Relaxed structures: P63/mmc Co(10-11) on P63mc AlN(10-10)

4 cells of Co(10-11) on 3 of AlN(10-10), with [1-210] along [0001]; the film is strained by +2.5% and +0.8% in the plane and −1.8% along its normal. The learned potential PET-MAD placed the film on the substrate, for up to three pairs of terminations. DFT then relaxed up to 6 Å on each side of the interface, with the rest of the substrate held and the rest of the film rigid, and the same atoms of each slab alone.

The interface (Al42Co56N42), relaxed in r2SCAN+rVV10:
140
Lattice="0 4.9718 0 -9.3047 0 0 0 0 43.2" pbc="T T F"
N -6.205 3.088 6.555
N -3.103 3.088 6.555
N -0.002 3.088 6.555
Al -6.206 4.838 6.751
Al -3.104 4.838 6.751
Al -0.003 4.838 6.751
Al -7.755 2.504 7.321
Al -4.653 2.504 7.321
Al -1.552 2.504 7.321
N -7.756 0.605 7.384
N -4.655 0.605 7.384
N -1.553 0.605 7.384
N -7.755 3.065 9.194
N -4.654 3.065 9.194
N -1.552 3.065 9.194
Al -7.755 4.949 9.23
Al -4.654 4.949 9.23
Al -1.552 4.949 9.23
N -6.205 0.586 10.081
N -3.103 0.586 10.081
N -0.002 0.586 10.081
Al -6.204 2.49 10.077
Al -3.103 2.49 10.077
Al -0.001 2.49 10.077
N -6.203 3.066 11.875
N -3.102 3.066 11.875
N 0 3.066 11.875
Al -6.203 4.963 11.875
Al -3.102 4.963 11.875
Al 0 4.963 11.875
N -7.754 0.58 12.77
N -4.652 0.58 12.77
N -1.551 0.58 12.77
Al -7.754 2.478 12.77
Al -4.652 2.478 12.77
Al -1.551 2.478 12.77
N -7.754 3.066 14.561
N -4.652 3.066 14.561
N -1.551 3.066 14.561
Al -7.754 4.963 14.561
Al -4.652 4.963 14.561
Al -1.551 4.963 14.561
N -6.203 0.58 15.456
N -3.102 0.58 15.456
N 0 0.58 15.456
Al -6.203 2.478 15.456
Al -3.102 2.478 15.456
Al 0 2.478 15.456
N -6.203 3.066 17.247
N -3.102 3.066 17.247
N 0 3.066 17.247
Al -6.203 4.963 17.247
Al -3.102 4.963 17.247
Al 0 4.963 17.247
N -7.754 0.58 18.142
N -4.652 0.58 18.142
N -1.551 0.58 18.142
Al -7.754 2.478 18.142
Al -4.652 2.478 18.142
Al -1.551 2.478 18.142
N -7.745 3.07 19.928
N -4.661 3.068 19.925
N -1.551 3.068 19.925
Al -7.756 4.968 19.945
Al -4.652 4.965 19.944
Al -1.547 4.967 19.95
N -6.206 0.584 20.85
N -3.102 0.58 20.845
Al -9.297 2.478 20.798
Al -6.201 2.478 20.825
Al -3.111 2.472 20.797
N -9.299 0.585 20.86
N -9.291 3.094 22.563
N -6.197 3.085 22.621
N -3.122 3.081 22.561
Al -9.292 0.014 22.696
Al -6.201 4.967 22.65
Al -3.112 4.966 22.668
Al -1.557 2.506 23.398
N -4.661 0.598 23.535
Al -7.762 2.52 23.5
Al -4.632 2.465 23.526
N -7.744 0.61 23.609
N -1.553 0.59 23.558
Co -6.207 0.624 25.229
Co -1.54 4.158 25.342
Co -3.89 0.402 25.509
Co -1.577 1.506 25.506
Co -6.076 3.156 25.5
Co -8.287 4.212 25.569
Co -8.34 1.654 25.692
Co -3.539 2.943 25.788
Co -0.444 2.924 27.134
Co -0.393 0.395 27.226
Co -5.082 1.717 27.185
Co -5.06 4.262 27.241
Co -7.282 0.432 27.508
Co -7.306 2.928 27.498
Co -2.617 4.235 27.531
Co -2.645 1.657 27.564
Co -8.691 1.68 29.043
Co -4.046 0.466 29.083
Co -4.042 2.952 29.061
Co -8.694 4.152 29.058
Co -1.583 0.45 29.408
Co -6.239 1.691 29.371
Co -1.597 2.938 29.376
Co -6.247 4.172 29.383
Co -7.681 0.449 30.924
Co -3.029 1.692 30.924
Co -7.681 2.935 30.924
Co -3.029 4.178 30.924
Co -5.183 0.449 31.232
Co -0.531 1.692 31.232
Co -5.183 2.935 31.232
Co -0.531 4.178 31.232
Co -1.998 0.449 32.773
Co -6.65 1.692 32.773
Co -1.998 2.935 32.773
Co -6.65 4.178 32.773
Co -8.804 0.449 33.081
Co -4.152 1.692 33.081
Co -8.804 2.935 33.081
Co -4.152 4.178 33.081
Co -5.619 0.449 34.623
Co -0.967 1.692 34.623
Co -5.619 2.935 34.623
Co -0.967 4.178 34.623
Co -3.121 0.449 34.931
Co -7.773 1.692 34.931
Co -3.121 2.935 34.931
Co -7.773 4.178 34.931
Co -9.24 0.449 36.473
Co -4.588 1.692 36.473
Co -9.24 2.935 36.473
Co -4.588 4.178 36.473
Co -6.742 0.449 36.781
Co -2.09 1.692 36.781
Co -6.742 2.935 36.781
Co -2.09 4.178 36.781

The strained slab of P63/mmc Co(10-11) alone (Co56), relaxed in r2SCAN+rVV10:
56
Lattice="0 4.9718 0 -9.3047 0 0 0 0 25.6" pbc="T T F"
Co -6.128 0.41 7.132
Co -1.476 1.653 7.132
Co -6.128 2.896 7.132
Co -1.476 4.139 7.132
Co -3.717 0.41 7.39
Co -8.37 1.653 7.39
Co -3.717 2.896 7.39
Co -8.37 4.139 7.39
Co -0.426 0.41 8.936
Co -5.079 1.653 8.936
Co -0.426 2.896 8.936
Co -5.079 4.139 8.936
Co -7.28 0.41 9.227
Co -2.627 1.653 9.227
Co -7.28 2.896 9.227
Co -2.627 4.139 9.227
Co -4.042 0.41 10.786
Co -8.694 1.653 10.786
Co -4.042 2.896 10.786
Co -8.694 4.139 10.786
Co -1.603 0.41 11.107
Co -6.255 1.653 11.107
Co -1.603 2.896 11.107
Co -6.255 4.139 11.107
Co -7.693 0.41 12.646
Co -3.041 1.653 12.646
Co -7.693 2.896 12.646
Co -3.041 4.139 12.646
Co -5.195 0.41 12.954
Co -0.542 1.653 12.954
Co -5.195 2.896 12.954
Co -0.542 4.139 12.954
Co -2.009 0.41 14.496
Co -6.662 1.653 14.496
Co -2.009 2.896 14.496
Co -6.662 4.139 14.496
Co -8.816 0.41 14.804
Co -4.164 1.653 14.804
Co -8.816 2.896 14.804
Co -4.164 4.139 14.804
Co -5.631 0.41 16.345
Co -0.978 1.653 16.345
Co -5.631 2.896 16.345
Co -0.978 4.139 16.345
Co -3.133 0.41 16.654
Co -7.785 1.653 16.654
Co -3.133 2.896 16.654
Co -7.785 4.139 16.654
Co -9.252 0.41 18.195
Co -4.599 1.653 18.195
Co -9.252 2.896 18.195
Co -4.599 4.139 18.195
Co -6.754 0.41 18.503
Co -2.102 1.653 18.503
Co -6.754 2.896 18.503
Co -2.102 4.139 18.503
